Relaxed structures from a DFT study of these cases:
- atomic F on the Pt(111) surface; 2.1 F atoms/nm²
- subsurface interstitial F under the Pt(111) surface; 2.1 F atoms/nm²

They can include metastable forms, forms that only their symmetry keeps from distorting, and reference structures, such as a clean host or a free molecule. Many lattices were held, and may come from another functional. Learned potentials proposed many of the starting structures, and made any amorphous part.

A slab (1 F and 42 Pt atoms), relaxed in rev-vdW-DF2 with the first 14 atoms held:
43
Lattice="7.3901 0 0 -3.695 6.4 0 0 0 24.9" pbc="T T F"
Pt 4.223 0.61 5.5
Pt -0.528 1.524 5.5
Pt 2.111 2.438 5.5
Pt 4.751 3.352 5.5
Pt 0 4.267 5.5
Pt 2.639 5.181 5.5
Pt -2.112 6.095 5.5
Pt 5.807 0.305 7.781
Pt 1.056 1.219 7.781
Pt 3.695 2.133 7.781
Pt -1.056 3.048 7.781
Pt 1.584 3.962 7.781
Pt 4.223 4.876 7.781
Pt -0.528 5.79 7.781
Pt 2.639 0.916 10.05
Pt -1.587 4.57 10.049
Pt 1.058 5.483 10.049
Pt 5.277 1.828 10.054
Pt 0.528 2.743 10.054
Pt 3.167 3.656 10.062
Pt 3.695 6.399 10.054
Pt 4.22 0.617 12.316
Pt -0.528 1.523 12.319
Pt 2.113 2.436 12.336
Pt 4.751 3.354 12.336
Pt 0.009 4.266 12.316
Pt 2.638 5.179 12.335
Pt -2.116 6.087 12.317
Pt 5.804 0.31 14.584
Pt 1.056 1.215 14.585
Pt 3.694 2.144 14.623
Pt -1.048 3.05 14.584
Pt 1.596 3.961 14.624
Pt 4.219 4.87 14.623
Pt -0.526 5.791 14.564
Pt -0.004 0.021 16.888
Pt 2.641 0.898 16.883
Pt 5.296 1.827 16.888
Pt 0.515 2.733 16.889
Pt -1.564 4.585 16.882
Pt 1.039 5.499 16.883
Pt 3.168 3.661 16.959
F 3.183 3.664 18.935

A slab (1 F and 42 Pt atoms), relaxed in rev-vdW-DF2 with the first 14 atoms held:
43
Lattice="7.3901 0 0 -3.695 6.4 0 0 0 24.9" pbc="T T F"
Pt 4.223 0.61 5.5
Pt -0.528 1.524 5.5
Pt 2.111 2.438 5.5
Pt 4.751 3.352 5.5
Pt 0 4.267 5.5
Pt 2.639 5.181 5.5
Pt -2.112 6.095 5.5
Pt 5.807 0.305 7.781
Pt 1.056 1.219 7.781
Pt 3.695 2.133 7.781
Pt -1.056 3.048 7.781
Pt 1.584 3.962 7.781
Pt 4.223 4.876 7.781
Pt -0.528 5.79 7.781
Pt 0.532 2.737 10.045
Pt 2.644 0.906 10.053
Pt 5.279 1.82 10.06
Pt 3.172 3.651 10.053
Pt -1.582 4.563 10.05
Pt 1.059 5.483 10.056
Pt -3.692 6.395 10.058
Pt -0.525 1.518 12.324
Pt 2.119 2.432 12.314
Pt 4.738 3.338 12.334
Pt 0 4.26 12.307
Pt 2.641 5.184 12.328
Pt -2.1 6.086 12.317
Pt 4.241 0.605 12.355
Pt 1.055 1.241 14.577
Pt 3.669 2.133 14.639
Pt -1.072 3.066 14.567
Pt 1.578 3.994 14.574
Pt 4.218 4.896 14.583
Pt -0.529 5.811 14.589
Pt 5.84 0.325 14.663
Pt -1.593 4.628 16.848
Pt 7.305 0.122 16.922
Pt 2.62 1.066 16.912
Pt 5.236 1.947 16.926
Pt 0.489 2.863 16.853
Pt 3.141 3.781 16.893
Pt 1.002 5.575 16.906
F 1.257 0.35 18.611

A slab (1 F and 42 Pt atoms), relaxed in rev-vdW-DF2 with the first 14 atoms held:
43
Lattice="7.3901 0 0 -3.695 6.4 0 0 0 24.9" pbc="T T F"
Pt 4.223 0.61 5.5
Pt -0.528 1.524 5.5
Pt 2.111 2.438 5.5
Pt 4.751 3.352 5.5
Pt 0 4.267 5.5
Pt 2.639 5.181 5.5
Pt -2.112 6.095 5.5
Pt 5.807 0.305 7.781
Pt 1.056 1.219 7.781
Pt 3.695 2.133 7.781
Pt -1.056 3.048 7.781
Pt 1.584 3.962 7.781
Pt 4.223 4.876 7.781
Pt -0.528 5.79 7.781
Pt 2.64 0.914 10.04
Pt 5.278 1.828 10.055
Pt 0.528 2.741 10.055
Pt 3.165 3.661 10.06
Pt -1.582 4.572 10.055
Pt 1.062 5.485 10.06
Pt 3.693 6.394 10.06
Pt 4.216 0.606 12.319
Pt -0.58 1.519 12.317
Pt 2.118 2.431 12.318
Pt 4.776 3.399 12.317
Pt 0.03 4.221 12.318
Pt -2.107 6.103 12.318
Pt 2.641 5.18 12.377
Pt 0.902 1.237 14.502
Pt 3.789 2.262 14.503
Pt -0.461 5.647 14.504
Pt 5.744 0.296 14.68
Pt -1.053 3.048 14.685
Pt 1.628 3.913 14.682
Pt 4.249 4.939 14.68
F 2.638 0.915 15.863
Pt 0.007 0.014 17.006
Pt 5.256 1.855 17.012
Pt 0.529 2.721 17.012
Pt 3.177 3.663 17.013
Pt -1.548 4.596 17.009
Pt 1.056 5.494 17.014
Pt 2.659 0.945 17.921

A slab (1 F and 42 Pt atoms), relaxed in rev-vdW-DF2 with the first 14 atoms held:
43
Lattice="7.3901 0 0 -3.695 6.4 0 0 0 24.9" pbc="T T F"
Pt 4.223 0.61 5.5
Pt -0.528 1.524 5.5
Pt 2.111 2.438 5.5
Pt 4.751 3.352 5.5
Pt 0 4.267 5.5
Pt 2.639 5.181 5.5
Pt -2.112 6.095 5.5
Pt 5.807 0.305 7.781
Pt 1.056 1.219 7.781
Pt 3.695 2.133 7.781
Pt -1.056 3.048 7.781
Pt 1.584 3.962 7.781
Pt 4.223 4.876 7.781
Pt -0.528 5.79 7.781
Pt 2.647 0.93 10.039
Pt 5.285 1.819 10.048
Pt 0.006 0 10.062
Pt 0.529 2.747 10.057
Pt 3.173 3.669 10.065
Pt -1.581 4.57 10.064
Pt 1.048 5.489 10.051
Pt 4.228 0.61 12.322
Pt -0.523 1.509 12.324
Pt 2.123 2.442 12.324
Pt 4.752 3.369 12.341
Pt 0.018 4.264 12.336
Pt -2.102 6.069 12.327
Pt 2.673 5.174 12.36
Pt 1.111 1.174 14.542
Pt 5.829 0.284 14.585
Pt 3.693 2.133 14.568
Pt -1.05 2.99 14.573
Pt 1.589 3.948 14.615
Pt -0.497 5.723 14.582
F 4.327 4.765 14.674
Pt 3.929 5.798 16.412
Pt 5.152 1.84 16.825
Pt 2.667 0.691 16.862
Pt 0.534 2.477 16.908
Pt 3.008 3.381 16.938
Pt -1.287 4.39 16.94
Pt 1.204 5.411 16.94
Pt 6.768 0.612 18.392

A slab (1 F and 42 Pt atoms), relaxed in rev-vdW-DF2 with the first 14 atoms held:
43
Lattice="7.3901 0 0 -3.695 6.4 0 0 0 24.9" pbc="T T F"
Pt 4.223 0.61 5.5
Pt -0.528 1.524 5.5
Pt 2.111 2.438 5.5
Pt 4.751 3.352 5.5
Pt 0 4.267 5.5
Pt 2.639 5.181 5.5
Pt -2.112 6.095 5.5
Pt 5.807 0.305 7.781
Pt 1.056 1.219 7.781
Pt 3.695 2.133 7.781
Pt -1.056 3.048 7.781
Pt 1.584 3.962 7.781
Pt 4.223 4.876 7.781
Pt -0.528 5.79 7.781
Pt 3.153 3.656 10.041
Pt 3.698 6.39 10.046
Pt 2.638 0.912 10.055
Pt 5.275 1.832 10.065
Pt 0.517 2.743 10.066
Pt -1.579 4.569 10.066
Pt 1.06 5.494 10.052
Pt 4.232 0.614 12.332
Pt -0.532 1.549 12.345
Pt 2.11 2.45 12.32
Pt 4.78 3.366 12.338
Pt 2.646 5.178 12.319
Pt -2.108 6.105 12.324
Pt -0.012 4.25 12.361
Pt 3.697 2.195 14.549
Pt 5.828 0.318 14.564
Pt 1.067 1.252 14.577
Pt 1.599 3.978 14.591
Pt 4.306 4.919 14.58
Pt -0.466 5.805 14.589
F -1.03 3.086 14.722
Pt 5.615 2.236 16.465
Pt 0.07 0.154 16.875
Pt 2.659 1.042 16.866
Pt 3.362 3.762 16.87
Pt -1.45 4.829 16.944
Pt 1.229 5.46 16.867
Pt 0.749 2.866 16.957
Pt 4.695 1.073 18.446

A slab (1 F and 42 Pt atoms), relaxed in rev-vdW-DF2 with the first 14 atoms held:
43
Lattice="7.3901 0 0 -3.695 6.4 0 0 0 24.9" pbc="T T F"
Pt 4.223 0.61 5.5
Pt -0.528 1.524 5.5
Pt 2.111 2.438 5.5
Pt 4.751 3.352 5.5
Pt 0 4.267 5.5
Pt 2.639 5.181 5.5
Pt -2.112 6.095 5.5
Pt 5.807 0.305 7.781
Pt 1.056 1.219 7.781
Pt 3.695 2.133 7.781
Pt -1.056 3.048 7.781
Pt 1.584 3.962 7.781
Pt 4.223 4.876 7.781
Pt -0.528 5.79 7.781
Pt 3.155 3.656 10.049
Pt 2.643 0.901 10.05
Pt 5.277 1.829 10.051
Pt 0.514 2.755 10.065
Pt -1.567 4.571 10.064
Pt 1.041 5.462 10.074
Pt 3.692 6.396 10.056
Pt 4.238 0.578 12.295
Pt -0.531 1.547 12.293
Pt 2.076 2.454 12.291
Pt 4.764 3.381 12.281
Pt 2.611 5.15 12.296
Pt -2.076 6.1 12.296
F -0.061 4.198 12.365
Pt 5.824 0.326 14.528
Pt 3.71 2.159 14.529
Pt -1.026 3.089 14.532
Pt 4.255 4.898 14.533
Pt -0.492 5.811 14.527
Pt 1.087 1.253 14.553
Pt 1.591 4.004 14.553
Pt 0.017 0.047 16.833
Pt 5.376 1.966 16.807
Pt -1.515 4.666 16.837
Pt 1.158 5.455 16.845
Pt 2.578 0.989 16.851
Pt 0.573 2.807 16.857
Pt 3.254 3.687 16.855
Pt 4.291 0.701 18.739
